Relaxed structures from a DFT study of these cases:
- cleavage on the (111) plane of C (Fd-3m)
- the (111) surface of C (Fd-3m); cut between atomic planes 1.54 Å apart

They can include metastable forms, forms that only their symmetry keeps from distorting, and reference structures, such as a clean host or a free molecule. Many lattices were held, and may come from another functional. Learned potentials proposed many of the starting structures, and made any amorphous part.

A slab (18 C atoms), relaxed in r2SCAN with the first 6 atoms held:
18
Lattice="2.5162 0 0 1.2581 2.1791 0 0 0 29.4" pbc="T T F"
C 0 0 12.413
C 1.258 0.726 12.927
C 1.258 0.726 14.468
C 2.516 1.453 14.981
C 2.516 1.453 16.522
C 0 0 17.036
C 0 0 6.361
C 1.258 0.726 6.628
C 1.258 0.726 8.318
C 2.516 1.453 8.8
C 2.516 1.453 10.359
C 0 0 10.87
C 0 0 18.579
C 1.258 0.726 19.09
C 1.258 0.726 20.649
C 2.516 1.453 21.131
C 2.516 1.453 22.821
C 0 0 23.088

A slab (18 C atoms, net moment 2 μB), relaxed in r2SCAN with the first 6 atoms held:
18
Lattice="2.5162 0 0 1.2581 2.1791 0 0 0 29.4" pbc="T T F"
C 3.774 2.179 12.413
C 1.258 0.726 12.927
C 1.258 0.726 14.468
C 2.516 1.452 14.981
C 2.516 1.452 16.522
C 3.774 2.179 17.036
C 3.774 2.179 6.318
C 1.258 0.726 6.676
C 1.258 0.726 8.313
C 2.516 1.452 8.808
C 2.516 1.452 10.36
C 3.774 2.179 10.871
C 3.774 2.179 18.578
C 1.258 0.726 19.09
C 1.258 0.726 20.641
C 2.516 1.452 21.136
C 2.516 1.452 22.773
C 3.774 2.179 23.131

A slab (36 C atoms, net moment 4 μB), relaxed in r2SCAN with the first 12 atoms held:
36
Lattice="2.5162 0 0 0 4.3582 0 0 0 29.4" pbc="T T F"
C 0 0 12.413
C 1.258 2.179 12.413
C 1.258 0.726 12.927
C 0 2.905 12.927
C 1.258 0.726 14.468
C 0 2.905 14.468
C 0 1.453 14.981
C 1.258 3.632 14.981
C 0 1.453 16.522
C 1.258 3.632 16.522
C 0 0 17.036
C 1.258 2.179 17.036
C 0 0 6.318
C 1.258 2.179 6.318
C 1.258 0.726 6.676
C 0 2.905 6.676
C 1.258 0.726 8.313
C 0 2.905 8.313
C 0 1.453 8.808
C 1.258 3.632 8.808
C 0 1.453 10.359
C 1.258 3.632 10.359
C 0 0 10.871
C 1.258 2.179 10.871
C 0 0 18.578
C 1.258 2.179 18.578
C 1.258 0.726 19.09
C 0 2.905 19.09
C 1.258 0.726 20.642
C 0 2.905 20.642
C 0 1.453 21.136
C 1.258 3.632 21.136
C 0 1.453 22.774
C 1.258 3.632 22.774
C 0 0 23.132
C 1.258 2.179 23.132

A slab (36 C atoms), relaxed in r2SCAN with the first 12 atoms held:
36
Lattice="2.5162 0 0 0 4.3582 0 0 0 29.4" pbc="T T F"
C 0 0 12.413
C 1.258 2.179 12.413
C 1.258 0.726 12.927
C 0 2.905 12.927
C 1.258 0.726 14.468
C 0 2.905 14.468
C 0 1.452 14.982
C 1.258 3.632 14.982
C 0 1.452 16.522
C 1.258 3.632 16.522
C 0 0 17.036
C 1.258 2.179 17.036
C 1.258 1.488 6.063
C 0 2.184 6.07
C 1.258 0.115 6.765
C 0 3.559 6.776
C 1.258 0.665 8.282
C 0 2.979 8.317
C 0 1.449 8.715
C 1.258 3.634 8.894
C 0 1.453 10.327
C 1.258 3.63 10.391
C 0 0.004 10.88
C 1.258 2.174 10.862
C 1.258 2.184 18.588
C 0 4.354 18.569
C 1.258 0.727 19.059
C 0 2.905 19.123
C 1.258 0.724 20.555
C 0 2.909 20.734
C 0 1.379 21.132
C 1.258 3.692 21.167
C 0 0.799 22.673
C 1.258 4.243 22.684
C 0 2.173 23.38
C 1.258 2.869 23.386
